Relaxed point defects in SrLiAs (Pnma)

Each is one defect in a periodic cell, named by the atoms that it adds and removes. Nearby atoms may have rearranged, and its site needn't be the most stable one. Unless it was free, the lattice is the bulk crystal's, which may come from another functional.

One interstitial As atom (As17Li16Sr16, charge +1), loosely relaxed in r2SCAN:
49
Lattice="-7.628 0 8.0891 -7.628 0 -8.0891 -7.628 -9.0261 0" pbc="T T T"
Li -13.948 -7.925 -7.394
Sr -11.497 -5.666 -6.4
Sr -7.658 -1.139 -5.202
As -13.143 -3.388 -4.814
As -13.137 -7.883 -4.742
Li -10.284 -3.39 -4.576
Li -12.703 -5.57 -3.484
Li -12.502 -1.122 -3.524
Li -4.898 -1.137 -3.405
As -9.696 -5.658 -3.278
As -9.793 -1.133 -3.141
Sr -15.208 -3.281 -2.372
Sr -15.203 -7.861 -2.28
Sr -7.576 -3.433 -2.29
Sr -11.47 -7.769 -1.741
Sr -18.915 -7.787 -1.645
Sr -11.304 -3.489 -1.644
As -13.062 -1.101 -0.969
Li -2.132 -1.166 -0.907
As -5.835 -1.135 -0.778
As -5.928 -5.716 -0.737
As -13.553 -5.584 -0.722
Li -8.738 -5.713 -0.569
Li -8.9 -1.14 -0.56
Li -16.393 -5.591 -0.549
As -15.256 -1.125 0.013
Li -14.021 -7.881 0.621
Li -6.396 -3.403 0.608
As -9.339 -7.969 0.727
Li -13.977 -3.345 0.719
As -16.919 -7.878 0.782
As -17.055 -3.392 0.76
As -9.289 -3.43 0.772
Sr -11.482 -5.628 1.691
Sr -3.89 -1.152 1.686
Sr -11.438 -1.136 1.735
Sr -15.307 -5.65 2.414
Sr -7.663 -5.637 2.413
Sr -7.653 -1.138 2.354
As -13.131 -7.909 3.25
As -13.141 -3.418 3.332
Li -17.838 -7.888 3.451
Li -10.281 -7.929 3.52
Li -10.189 -3.417 3.451
Li -12.71 -5.724 4.595
As -9.797 -1.14 4.667
As -9.691 -5.637 4.794
Sr -15.206 -8.019 5.701
Sr -11.481 -3.547 6.344

One interstitial As atom (As17Li16Sr16, charge +3), loosely relaxed in r2SCAN:
49
Lattice="-7.628 0 8.0891 -7.628 0 -8.0891 -7.628 -9.0261 0" pbc="T T T"
Li -14.121 -7.87 -7.66
Sr -11.465 -5.576 -6.474
Sr -7.727 -1.076 -5.85
As -13.074 -8.011 -4.782
As -13.123 -3.394 -4.83
Li -10.166 -3.347 -4.661
Li -12.521 -5.635 -3.469
Li -12.802 -1.086 -3.493
As -9.754 -5.659 -3.335
As -9.482 -1.088 -3.276
Li -6.656 -1.093 -3.009
Sr -15.166 -3.425 -2.452
Sr -15.329 -7.61 -2.221
Sr -7.689 -3.594 -2.236
Sr -19.028 -7.851 -1.762
Sr -11.389 -3.345 -1.76
Sr -11.438 -7.887 -1.582
As -13.623 -1.084 -0.904
As -5.888 -5.624 -0.758
As -13.511 -5.573 -0.737
Li -8.721 -1.089 -0.658
Li -8.933 -5.701 -0.559
Li -16.575 -5.489 -0.563
As -6 -1.087 -0.576
Li -14.114 -3.308 0.445
Li -13.996 -7.816 0.612
Li -6.394 -3.376 0.618
As -9.317 -7.865 0.748
As -16.973 -7.821 0.708
As -9.339 -3.368 0.707
As -16.939 -3.318 0.753
Sr -11.436 -1.089 1.248
Sr -11.454 -5.611 1.638
Sr -3.854 -1.087 1.695
Sr -7.611 -1.08 2.239
Sr -15.321 -5.63 2.306
Sr -7.701 -5.571 2.319
As -13.105 -7.803 3.282
As -13.071 -3.137 3.292
Li -17.801 -7.856 3.361
Li -10.178 -7.86 3.443
Li -10.171 -3.332 3.376
As -12.006 -1.053 4.344
Li -12.52 -5.566 4.638
As -9.573 -1.076 4.692
As -9.755 -5.531 4.765
Sr -15.174 -7.773 5.637
Sr -11.447 -3.29 6.502
Li -8.781 -1.089 7.476

One interstitial As atom (As17Li16Sr16, charge -1), relaxed in r2SCAN:
49
Lattice="-7.628 0 8.0891 -7.628 0 -8.0891 -7.628 -9.0261 0" pbc="T T T"
Li -14.188 -7.75 -7.496
Sr -11.527 -5.623 -6.366
Sr -7.694 -1.142 -5.763
As -13.292 -7.747 -4.772
As -13.198 -3.342 -4.782
Li -10.294 -3.344 -4.613
Li -12.73 -5.525 -3.427
Li -12.668 -1.151 -3.441
Li -5.019 -1.065 -3.428
As -9.691 -5.619 -3.343
As -9.719 -1.077 -3.318
Sr -7.493 -3.358 -2.525
Sr -15.197 -7.79 -2.394
Sr -15.182 -3.335 -2.229
Sr -18.996 -7.899 -1.668
Sr -11.369 -7.812 -1.714
Sr -11.187 -3.351 -1.561
As -5.797 -5.665 -0.81
As -5.814 -1.023 -0.816
Li -8.657 -5.72 -0.726
As -13.549 -5.601 -0.74
As -13.567 -1.072 -0.732
Li -8.661 -1.037 -0.736
Li -16.545 -5.622 -0.567
As -8.551 -3.386 0.126
Li -14.156 -7.945 0.592
Li -6.144 -3.351 0.574
Li -13.335 -3.312 0.678
As -16.939 -7.872 0.768
As -9.337 -7.843 0.77
As -17.071 -3.339 0.805
As -10.506 -3.301 1.451
Sr -11.635 -5.936 1.691
Sr -3.906 -1.066 1.69
Sr -11.654 -0.692 1.711
Sr -15.295 -5.518 2.3
Sr -7.872 -1.299 2.339
Sr -7.884 -5.412 2.365
As -13.236 -7.948 3.301
As -13.188 -3.334 3.31
Li -10.146 -7.886 3.51
Li -17.629 -7.842 3.484
Li -10.507 -3.343 3.781
Li -12.609 -5.607 4.659
As -9.75 -5.616 4.918
As -9.733 -1.06 4.908
Sr -15.152 -7.93 5.671
Sr -11.384 -3.339 6.525
Li -8.895 -1.053 7.524

One interstitial As atom (As17Li16Sr16, charge +2, atomic moments summing to 0.5 μB), loosely relaxed in r2SCAN:
49
Lattice="-7.628 0 8.0891 -7.628 0 -8.0891 -7.628 -9.0261 0" pbc="T T T"
Li -14.115 -7.864 -7.589
Sr -11.489 -5.581 -6.46
Sr -7.757 -1.077 -5.777
As -13.182 -7.939 -4.787
As -13.137 -3.388 -4.819
Li -10.213 -3.361 -4.661
Li -12.578 -5.653 -3.473
Li -12.789 -1.081 -3.489
As -9.769 -5.67 -3.335
As -9.609 -1.084 -3.267
Li -6.215 -1.072 -3.046
Sr -15.153 -3.448 -2.413
Sr -15.35 -7.673 -2.253
Sr -7.713 -3.52 -2.266
Sr -19.057 -7.819 -1.772
Sr -11.416 -3.37 -1.774
Sr -11.444 -7.957 -1.63
As -13.656 -1.083 -0.911
As -13.528 -5.6 -0.75
As -5.902 -5.595 -0.758
Li -8.952 -5.685 -0.564
Li -16.591 -5.507 -0.564
Li -8.727 -1.09 -0.649
As -6.008 -1.081 -0.576
Li -14.104 -3.316 0.498
Li -14.014 -7.822 0.603
Li -6.4 -3.365 0.606
As -16.989 -7.826 0.706
As -9.355 -3.364 0.704
As -9.338 -7.86 0.765
As -16.961 -3.329 0.777
Sr -11.467 -1.088 1.139
Sr -11.479 -5.618 1.63
Sr -3.859 -1.085 1.707
Sr -15.335 -5.628 2.32
Sr -7.715 -5.567 2.325
Sr -7.623 -1.082 2.267
Li -17.783 -7.905 3.347
As -13.128 -7.803 3.282
As -13.144 -3.221 3.296
Li -10.215 -7.845 3.437
Li -10.156 -3.301 3.358
As -11.707 -1.077 4.111
Li -12.561 -5.529 4.62
As -9.767 -5.522 4.768
As -9.387 -1.089 4.882
Sr -15.162 -7.746 5.679
Sr -11.443 -3.227 6.467
Li -8.762 -1.089 7.528

One interstitial Sr atom (As16Li16Sr17, charge +2), relaxed in r2SCAN:
49
Lattice="-7.628 0 8.0891 -7.628 0 -8.0891 -7.628 -9.0261 0" pbc="T T T"
Li -14.017 -7.86 -7.626
Sr -11.514 -5.642 -6.46
Sr -7.763 -1.143 -6.273
As -13.144 -7.943 -4.891
As -13.169 -3.421 -4.856
Li -10.183 -3.394 -4.715
Li -12.639 -5.668 -3.544
Li -12.723 -1.139 -3.529
As -9.794 -5.714 -3.382
Sr -6.789 -1.135 -3.418
As -9.726 -1.141 -3.35
Sr -15.214 -3.401 -2.46
Sr -15.384 -7.505 -2.183
Sr -7.759 -3.8 -2.212
Sr -19.075 -7.893 -1.807
Sr -11.437 -3.416 -1.812
Sr -11.446 -7.917 -1.729
As -13.59 -1.142 -0.884
As -5.886 -5.687 -0.796
As -13.513 -5.615 -0.788
Li -8.773 -1.152 -0.666
As -5.971 -1.13 -0.664
Li -9.056 -5.792 -0.574
Li -16.725 -5.516 -0.584
Li -14.006 -3.438 0.458
Li -14.006 -7.877 0.601
Li -6.399 -3.417 0.592
As -16.987 -7.873 0.654
As -9.416 -7.921 0.661
As -17.046 -3.38 0.664
As -9.352 -3.434 0.654
Sr -11.463 -1.145 1.288
Sr -11.507 -5.664 1.629
Sr -3.904 -1.138 1.668
Sr -7.697 -5.674 2.306
Sr -15.324 -5.629 2.293
Sr -7.662 -1.134 2.291
As -13.163 -7.884 3.237
As -13.137 -3.352 3.196
Li -17.818 -7.932 3.344
Li -10.178 -7.918 3.384
Li -10.193 -3.377 3.353
Li -11.852 -1.129 4.05
Li -12.628 -5.635 4.545
As -9.794 -5.594 4.717
As -9.611 -1.14 4.727
Sr -15.206 -7.909 5.624
Sr -11.457 -3.378 6.36
Li -9.021 -1.143 7.265

One interstitial Sr atom (As16Li16Sr17, charge +1, atomic moments summing to 0.3 μB), loosely relaxed in r2SCAN:
49
Lattice="-7.628 0 8.0891 -7.628 0 -8.0891 -7.628 -9.0261 0" pbc="T T T"
Li -14.022 -7.88 -7.634
Sr -11.498 -5.642 -6.467
Sr -7.778 -1.143 -6.214
As -13.102 -7.944 -4.913
As -13.174 -3.43 -4.854
Li -10.169 -3.388 -4.708
Li -12.641 -5.681 -3.549
Li -12.72 -1.149 -3.53
As -9.785 -5.705 -3.386
Sr -6.787 -1.097 -3.403
As -9.756 -1.161 -3.333
Sr -15.235 -3.411 -2.457
Sr -15.388 -7.533 -2.209
Sr -7.724 -3.749 -2.235
Sr -19.055 -7.895 -1.808
Sr -11.421 -3.432 -1.79
Sr -11.458 -7.928 -1.744
As -13.6 -1.139 -0.894
As -5.892 -5.698 -0.793
As -13.512 -5.615 -0.797
Li -8.78 -1.138 -0.664
Li -9.05 -5.775 -0.583
Li -16.724 -5.521 -0.598
As -5.969 -1.115 -0.606
Li -14.012 -3.435 0.445
Li -14.006 -7.86 0.609
Li -6.398 -3.424 0.6
As -16.997 -7.871 0.651
As -9.414 -7.914 0.654
As -17.046 -3.381 0.652
As -9.344 -3.43 0.661
Sr -11.464 -1.149 1.304
Sr -11.514 -5.646 1.634
Sr -3.887 -1.137 1.663
Sr -7.707 -5.705 2.313
Sr -15.322 -5.607 2.28
Sr -7.674 -1.128 2.28
As -13.164 -7.882 3.247
As -13.137 -3.361 3.185
Li -17.816 -7.932 3.343
Li -10.185 -3.383 3.349
Li -10.153 -7.928 3.382
Li -11.859 -1.169 4.055
Li -12.632 -5.631 4.547
As -9.784 -5.6 4.711
As -9.608 -1.142 4.727
Sr -15.235 -7.898 5.617
Sr -11.493 -3.358 6.337
Li -9.025 -1.137 7.28

As in place of one Li atom (As17Li15Sr16, charge +2), loosely relaxed in r2SCAN:
48
Lattice="-7.628 0 8.0891 -7.628 0 -8.0891 -7.628 -9.0261 0" pbc="T T T"
As -14.201 -7.867 -7.58
Sr -11.453 -5.65 -6.377
Sr -7.689 -1.151 -5.602
As -13.139 -3.383 -4.789
As -13.075 -7.91 -4.664
Li -10.265 -3.375 -4.602
Li -12.529 -1.094 -3.545
Li -12.613 -5.598 -3.437
Li -4.971 -1.169 -3.423
As -9.719 -5.634 -3.278
As -9.75 -1.121 -3.25
Sr -15.2 -7.896 -2.352
Sr -15.226 -3.409 -2.401
Sr -7.587 -3.36 -2.42
Sr -11.402 -7.89 -1.668
Sr -11.349 -3.399 -1.655
Sr -18.952 -7.892 -1.638
As -5.953 -5.699 -0.764
As -5.903 -1.17 -0.784
As -13.591 -1.038 -0.773
As -13.544 -5.604 -0.749
Li -16.412 -5.643 -0.551
Li -8.823 -5.628 -0.602
Li -8.789 -1.139 -0.558
Li -14.059 -7.902 0.59
Li -14.123 -3.392 0.622
Li -6.506 -3.38 0.612
As -9.302 -7.894 0.725
As -16.951 -7.901 0.789
As -16.946 -3.373 0.776
As -9.313 -3.398 0.767
Sr -11.492 -5.596 1.627
Sr -3.869 -1.178 1.627
Sr -11.458 -1.124 1.703
Sr -15.283 -5.636 2.383
Sr -7.68 -1.138 2.392
Sr -7.683 -5.615 2.49
As -13.088 -7.9 3.223
As -13.13 -3.389 3.279
Li -17.89 -7.902 3.478
Li -10.296 -7.903 3.501
Li -10.271 -3.396 3.485
Li -12.528 -5.66 4.527
As -9.747 -5.643 4.834
As -9.724 -1.133 4.822
Sr -15.231 -7.897 5.488
Sr -11.345 -3.376 6.436
Li -8.828 -1.141 7.496

As in place of one Li atom (As17Li15Sr16, charge -2), loosely relaxed in r2SCAN:
48
Lattice="-7.628 0 8.0891 -7.628 0 -8.0891 -7.628 -9.0261 0" pbc="T T T"
As -13.381 -7.822 -6.786
Sr -11.458 -5.629 -6.43
Sr -7.635 -0.933 -5.863
As -13.163 -3.431 -4.902
Li -10.253 -3.361 -4.653
As -13.03 -7.935 -4.358
Li -12.621 -1.148 -3.493
Li -12.62 -5.57 -3.44
Li -4.953 -1.213 -3.408
As -9.719 -5.607 -3.29
As -9.747 -1.1 -3.298
Sr -15.201 -3.463 -2.495
Sr -7.552 -3.301 -2.532
Sr -15.298 -7.903 -2.311
Sr -11.433 -7.888 -1.674
Sr -11.366 -3.377 -1.66
Sr -19.121 -7.894 -1.452
As -5.936 -5.447 -1.033
As -13.54 -1.33 -1.023
As -13.572 -5.646 -0.751
As -5.937 -1.138 -0.776
Li -8.848 -5.559 -0.655
Li -16.406 -5.621 -0.543
Li -8.784 -1.17 -0.548
Li -14.107 -3.381 0.5
Li -6.492 -3.401 0.498
Li -14.064 -7.896 0.596
As -9.553 -7.896 0.708
As -16.86 -7.901 0.791
As -16.956 -3.373 0.76
As -9.351 -3.384 0.776
Sr -11.521 -5.644 1.628
Sr -11.519 -1.103 1.628
Sr -3.899 -1.13 1.625
Sr -7.677 -5.794 2.252
Sr -15.296 -5.639 2.421
Sr -7.678 -1.134 2.425
As -13.15 -3.342 3.177
As -13.196 -7.904 3.295
Li -10.275 -3.397 3.434
Li -17.815 -7.914 3.538
Li -10.404 -7.907 3.549
Li -12.624 -5.616 4.587
As -9.754 -5.67 4.793
As -9.715 -1.159 4.826
Sr -15.155 -7.898 5.909
Sr -11.369 -3.413 6.438
Li -8.87 -1.204 7.432

As in place of one Li atom (As17Li15Sr16, charge -4), loosely relaxed in r2SCAN:
48
Lattice="-7.628 0 8.0891 -7.628 0 -8.0891 -7.628 -9.0261 0" pbc="T T T"
Sr -11.572 -5.79 -6.455
Sr -7.544 -0.843 -5.928
As -13.161 -3.453 -4.901
Li -10.285 -3.42 -4.673
As -13.049 -7.919 -4.264
Li -12.634 -1.211 -3.478
Li -12.629 -5.617 -3.404
Li -4.981 -1.164 -3.379
As -9.722 -5.607 -3.259
As -9.76 -1.108 -3.325
Sr -7.587 -3.239 -2.575
Sr -15.211 -3.509 -2.538
Sr -15.26 -7.906 -2.301
Sr -19.124 -7.884 -1.574
Sr -11.428 -7.899 -1.641
Sr -11.36 -3.408 -1.64
As -5.924 -5.219 -1.139
As -13.546 -1.514 -1.077
As -13.578 -5.669 -0.715
Li -8.842 -5.508 -0.663
As -5.959 -1.122 -0.678
Li -16.429 -5.634 -0.536
Li -8.818 -1.158 -0.53
Li -14.131 -3.427 0.498
Li -6.503 -3.367 0.488
Li -14.041 -7.882 0.626
As -21.11 -7.845 0.649
As -16.873 -7.898 0.804
As -9.613 -7.897 0.756
As -16.973 -3.401 0.78
As -9.368 -3.37 0.801
Sr -11.608 -0.976 1.615
Sr -11.521 -5.622 1.657
Sr -3.891 -1.15 1.668
Sr -7.59 -5.914 2.209
Sr -7.692 -1.118 2.434
Sr -15.334 -5.655 2.453
As -13.173 -3.318 3.14
As -13.193 -7.897 3.34
Li -10.288 -3.348 3.408
Li -10.361 -7.903 3.526
Li -17.827 -7.912 3.599
Li -12.645 -5.522 4.587
As -9.749 -5.662 4.773
As -9.716 -1.158 4.84
Sr -15.069 -7.89 6.088
Sr -11.337 -3.369 6.448
Li -8.871 -1.249 7.424

As in place of one Li atom (As17Li15Sr16, charge -1, atomic moments summing to 0.5 μB), loosely relaxed in r2SCAN:
48
Lattice="-7.628 0 8.0891 -7.628 0 -8.0891 -7.628 -9.0261 0" pbc="T T T"
As -13.356 -7.802 -7.038
Sr -11.426 -5.639 -6.415
Sr -7.658 -0.939 -5.874
As -13.162 -3.426 -4.869
Li -10.246 -3.351 -4.641
As -13.037 -7.922 -4.504
Li -12.626 -5.571 -3.456
Li -12.612 -1.125 -3.48
Li -4.962 -1.201 -3.436
As -9.725 -5.615 -3.288
As -9.736 -1.104 -3.297
Sr -15.209 -3.448 -2.466
Sr -7.563 -3.315 -2.498
Sr -15.263 -7.902 -2.342
Sr -11.443 -7.887 -1.676
Sr -11.374 -3.377 -1.659
Sr -19.059 -7.897 -1.514
As -5.947 -5.498 -0.915
As -13.551 -1.281 -0.927
As -13.573 -5.641 -0.767
As -5.932 -1.147 -0.799
Li -8.891 -5.576 -0.636
Li -16.387 -5.63 -0.541
Li -8.763 -1.161 -0.545
Li -14.112 -3.396 0.545
Li -6.5 -3.388 0.546
Li -14.07 -7.902 0.588
As -9.589 -7.897 0.711
As -16.856 -7.903 0.793
As -16.959 -3.379 0.764
As -9.349 -3.382 0.776
Sr -11.534 -5.641 1.633
Sr -11.483 -1.104 1.63
Sr -3.914 -1.13 1.633
Sr -7.697 -5.795 2.259
Sr -15.28 -5.648 2.428
Sr -7.672 -1.131 2.441
As -13.146 -3.35 3.214
As -13.193 -7.904 3.317
Li -10.274 -3.403 3.445
Li -17.802 -7.915 3.529
Li -10.388 -7.905 3.526
Li -12.608 -5.64 4.596
As -9.746 -5.665 4.803
As -9.724 -1.152 4.828
Sr -15.178 -7.904 5.897
Sr -11.378 -3.409 6.439
Li -8.922 -1.191 7.448

As in place of one Sr atom (As17Li16Sr15, charge +1), relaxed in r2SCAN:
48
Lattice="-7.628 0 8.0891 -7.628 0 -8.0891 -7.628 -9.0261 0" pbc="T T T"
Li -14.188 -7.928 -7.59
Sr -11.503 -5.616 -6.445
Sr -7.731 -1.127 -5.565
As -13.155 -3.394 -4.81
As -13.323 -7.826 -4.564
Li -10.299 -3.426 -4.602
Li -12.555 -5.564 -3.461
Li -12.616 -1.132 -3.495
Li -5.103 -1.156 -3.376
As -9.82 -1.194 -3.318
As -17.081 -5.768 -3.228
As -9.774 -5.678 -3.223
As -14.977 -7.192 -2.61
Sr -15.182 -3.325 -2.419
Sr -7.637 -3.382 -2.291
Sr -18.968 -7.962 -1.644
Sr -11.417 -7.993 -1.643
Sr -11.348 -3.316 -1.63
Li -8.464 -0.524 -1.062
As -13.623 -5.683 -0.915
As -5.886 -5.687 -0.774
As -5.868 -1.208 -0.73
As -13.554 -1.148 -0.71
Li -16.406 -5.771 -0.552
Li -8.855 -5.713 -0.587
Li -14.254 -7.922 0.301
Li -6.405 -3.414 0.574
Li -14.201 -3.347 0.597
As -9.327 -7.927 0.778
As -9.365 -3.478 0.789
As -16.941 -3.424 0.785
As -17.066 -7.895 0.887
Sr -11.54 -5.744 1.614
Sr -11.446 -1.232 1.67
Sr -3.866 -1.133 1.685
Sr -7.655 -5.634 2.327
Sr -7.68 -1.154 2.27
Sr -15.368 -5.682 2.457
As -13.143 -7.886 3.295
As -13.119 -3.456 3.297
Li -10.18 -3.43 3.428
Li -10.157 -7.958 3.5
Li -17.818 -7.914 3.511
Li -12.886 -5.686 4.667
As -9.756 -1.168 4.774
Sr -15.204 -7.967 5.678
Sr -11.373 -3.387 6.455
Li -8.776 -1.167 7.599

As in place of one Sr atom (As17Li16Sr15, charge -1), relaxed in r2SCAN:
48
Lattice="-7.628 0 8.0891 -7.628 0 -8.0891 -7.628 -9.0261 0" pbc="T T T"
Li -13.986 -7.891 -7.499
Sr -11.438 -5.639 -6.433
Sr -7.639 -0.949 -5.541
As -12.913 -7.896 -4.879
As -13.12 -3.382 -4.744
Li -10.199 -3.42 -4.671
Li -12.633 -5.645 -3.444
Li -12.68 -1.107 -3.409
Li -5.029 -1.114 -3.435
As -9.814 -1.074 -3.265
As -9.684 -5.603 -3.235
As -16.027 -7.906 -3.059
Sr -15.169 -3.365 -2.304
Sr -7.541 -3.411 -2.314
Sr -11.482 -7.899 -1.688
Sr -19.013 -7.903 -1.557
Sr -11.36 -3.401 -1.574
Li -16.238 -6.069 -0.871
Li -8.598 -0.71 -0.859
As -5.901 -5.655 -0.735
As -13.504 -5.545 -0.726
As -5.877 -1.22 -0.734
As -13.526 -1.12 -0.716
Li -8.765 -5.66 -0.475
Li -14.444 -7.898 -0.187
Li -6.481 -3.467 0.667
Li -14.08 -3.308 0.664
As -9.354 -7.897 0.781
As -9.284 -3.433 0.831
As -16.928 -3.337 0.84
As -16.971 -7.895 0.895
Sr -11.53 -5.651 1.648
Sr -11.431 -1.135 1.679
Sr -3.899 -1.122 1.654
Sr -15.247 -5.693 2.31
Sr -7.631 -1.078 2.321
Sr -7.648 -5.832 2.576
As -13.108 -3.39 3.348
As -13.108 -7.898 3.404
Li -10.378 -7.906 3.382
Li -10.197 -3.369 3.425
Li -17.844 -7.895 3.481
Li -12.675 -5.663 4.683
As -9.68 -1.169 4.842
As -9.821 -5.7 4.851
Sr -15.21 -7.904 5.73
Sr -11.368 -3.37 6.508
Li -8.778 -1.123 7.617

As in place of one Sr atom (As17Li16Sr15, charge -3), loosely relaxed in r2SCAN:
48
Lattice="-7.628 0 8.0891 -7.628 0 -8.0891 -7.628 -9.0261 0" pbc="T T T"
Li -14.126 -7.941 -7.638
Sr -11.456 -5.577 -6.596
Sr -7.687 -1.049 -5.528
As -12.878 -7.952 -5.336
As -13.218 -3.472 -4.765
Li -10.351 -3.447 -4.559
Li -16.965 -7.886 -4.107
Li -12.753 -5.743 -3.527
As -14.399 -7.792 -3.449
Li -12.776 -1.215 -3.411
Li -5.253 -1 -3.419
As -9.948 -1.245 -3.27
As -9.821 -5.687 -3.237
Sr -15.264 -3.472 -2.326
Sr -7.712 -3.315 -2.193
Sr -19.065 -7.936 -1.76
Sr -11.629 -7.888 -1.591
Sr -11.44 -3.474 -1.57
Li -8.128 -0.16 -1.485
Li -16.227 -6.035 -0.857
As -5.996 -5.652 -0.79
As -13.61 -1.165 -0.809
Li -8.841 -5.714 -0.467
As -13.511 -5.517 -0.456
As -5.87 -1.245 -0.507
Li -14.186 -7.861 0.49
As -17.029 -7.899 0.74
Li -6.429 -3.495 0.701
Li -14.116 -3.305 0.684
As -9.339 -7.935 0.791
As -16.991 -3.33 0.813
As -9.374 -3.55 0.876
Sr -11.44 -1.268 1.539
Sr -11.49 -5.779 1.905
Sr -3.848 -1.03 1.869
Sr -7.742 -1.169 2.227
Sr -15.346 -5.6 2.366
Sr -7.65 -5.755 2.518
As -13.372 -7.923 3.344
Li -17.905 -7.927 3.422
As -13.273 -3.309 3.404
Li -10.285 -3.383 3.517
Li -12.789 -5.572 4.727
As -9.774 -1.125 4.812
As -9.958 -5.551 4.856
Sr -15.334 -7.93 5.686
Sr -11.449 -3.298 6.459
Li -8.813 -1.146 7.601

As in place of one Sr atom (As17Li16Sr15, charge -5), loosely relaxed in r2SCAN:
48
Lattice="-7.628 0 8.0891 -7.628 0 -8.0891 -7.628 -9.0261 0" pbc="T T T"
Li -14.103 -7.89 -7.703
Sr -11.408 -5.577 -6.711
As -12.79 -7.895 -5.663
Sr -7.659 -0.903 -5.427
As -13.241 -3.521 -4.662
Li -10.344 -3.454 -4.57
Li -12.698 -5.988 -3.703
Li -5.095 -0.771 -3.711
Li -16.823 -7.898 -3.605
As -9.826 -5.687 -3.255
Li -12.81 -1.229 -3.343
As -10.005 -1.263 -3.2
As -14.475 -7.916 -2.955
Sr -15.306 -3.505 -2.213
Sr -7.665 -3.247 -2.226
Sr -19.14 -7.902 -1.661
Sr -11.466 -3.536 -1.604
Sr -11.645 -7.894 -1.512
Li -15.901 -6.478 -1.313
Li -8.262 -0.298 -1.308
As -6.033 -5.587 -0.845
As -13.658 -1.177 -0.831
Li -8.774 -5.661 -0.413
As -13.479 -5.457 -0.349
As -5.856 -1.32 -0.313
Li -14.302 -7.901 0.116
As -16.897 -7.89 0.748
As -9.339 -7.898 0.759
Li -6.503 -3.55 0.794
Li -14.09 -3.223 0.774
As -9.358 -3.55 0.914
As -16.997 -3.217 0.907
Sr -11.412 -1.194 1.405
Sr -11.452 -5.791 1.954
Sr -3.831 -0.987 1.967
Sr -15.324 -5.635 2.263
Sr -7.703 -1.125 2.272
Sr -7.64 -5.884 2.695
Li -17.944 -7.893 3.354
As -13.252 -3.25 3.395
As -13.331 -7.895 3.47
Li -10.337 -3.33 3.517
Li -12.8 -5.526 4.746
As -9.818 -1.084 4.826
As -10.002 -5.503 4.893
Sr -15.381 -7.891 5.687
Sr -11.467 -3.22 6.494
Li -8.787 -1.108 7.669

As in place of one Sr atom (As17Li16Sr15, charge -2, atomic moments summing to 0.5 μB), loosely relaxed in r2SCAN:
48
Lattice="-7.628 0 8.0891 -7.628 0 -8.0891 -7.628 -9.0261 0" pbc="T T T"
Li -13.942 -7.84 -7.487
Sr -11.468 -5.611 -6.507
Sr -7.659 -1.076 -5.699
As -12.95 -7.817 -4.903
Li -10.2 -3.515 -4.67
As -13.122 -3.365 -4.746
Li -12.591 -5.645 -3.457
As -10.01 -1.311 -3.367
Li -5.527 -0.959 -3.401
Li -12.747 -1.1 -3.336
As -9.673 -5.634 -3.224
As -7.991 -0.006 -2.892
Sr -7.584 -3.336 -2.385
Sr -15.193 -3.353 -2.326
Sr -18.853 -7.881 -1.709
Sr -11.451 -7.894 -1.653
Sr -11.398 -3.453 -1.559
Li -16.351 -5.819 -0.825
As -5.894 -5.604 -0.763
As -13.503 -5.581 -0.709
As -13.508 -1.102 -0.694
As -5.84 -1.199 -0.642
Li -8.765 -0.996 -0.572
Li -14.694 -7.926 -0.549
Li -8.71 -5.606 -0.456
Li -6.484 -3.429 0.637
Li -14.032 -3.343 0.626
As -9.324 -7.868 0.826
As -16.942 -3.372 0.752
As -9.286 -3.343 0.806
As -17.005 -7.866 0.853
Sr -3.86 -1.08 1.745
Sr -11.479 -5.653 1.767
Sr -11.458 -1.082 1.755
Sr -15.205 -5.734 2.267
Sr -7.581 -0.99 2.351
Sr -7.627 -5.743 2.632
As -13.186 -3.335 3.299
As -13.08 -7.872 3.472
Li -17.844 -7.83 3.497
Li -10.164 -3.301 3.459
Li -10.015 -7.869 3.555
Li -12.628 -5.579 4.7
As -9.838 -5.484 4.775
As -9.608 -1.068 4.837
Sr -15.164 -7.845 5.761
Sr -11.38 -3.282 6.393
Li -8.793 -1.097 7.549

As in place of one Sr atom (As17Li16Sr15, charge -4, atomic moments summing to 0.4 μB), relaxed in r2SCAN:
48
Lattice="-7.628 0 8.0891 -7.628 0 -8.0891 -7.628 -9.0261 0" pbc="T T T"
Li -14.11 -7.893 -7.653
Sr -11.43 -5.577 -6.638
As -12.857 -7.891 -5.459
Sr -7.676 -0.976 -5.494
As -13.252 -3.489 -4.686
Li -10.351 -3.436 -4.56
Li -16.864 -7.903 -3.814
Li -12.74 -5.831 -3.563
Li -5.108 -0.938 -3.59
Li -12.806 -1.208 -3.358
As -9.821 -5.673 -3.251
As -14.418 -7.955 -3.225
As -9.984 -1.248 -3.218
Sr -15.319 -3.471 -2.212
Sr -7.677 -3.269 -2.228
Sr -19.085 -7.893 -1.699
Sr -11.447 -3.489 -1.583
Sr -11.661 -7.898 -1.545
Li -15.818 -6.503 -1.345
Li -8.229 -0.295 -1.28
As -6.007 -5.607 -0.816
As -13.636 -1.151 -0.808
Li -8.805 -5.668 -0.437
As -13.483 -5.494 -0.416
As -5.864 -1.279 -0.381
Li -14.189 -7.896 0.495
As -16.94 -7.885 0.743
Li -14.061 -3.254 0.735
As -9.342 -7.896 0.77
Li -6.484 -3.517 0.754
As -9.37 -3.54 0.897
As -17.015 -3.225 0.894
Sr -11.413 -1.184 1.454
Sr -11.461 -5.779 1.927
Sr -3.834 -0.989 1.944
Sr -15.359 -5.593 2.271
Sr -7.741 -1.168 2.287
Sr -7.659 -5.814 2.626
Li -17.927 -7.895 3.407
As -13.366 -7.894 3.387
As -13.25 -3.284 3.378
Li -10.349 -3.341 3.526
Li -12.802 -5.544 4.726
As -9.825 -1.095 4.84
As -9.969 -5.517 4.865
Sr -15.359 -7.889 5.691
Sr -11.453 -3.27 6.516
Li -8.818 -1.095 7.65
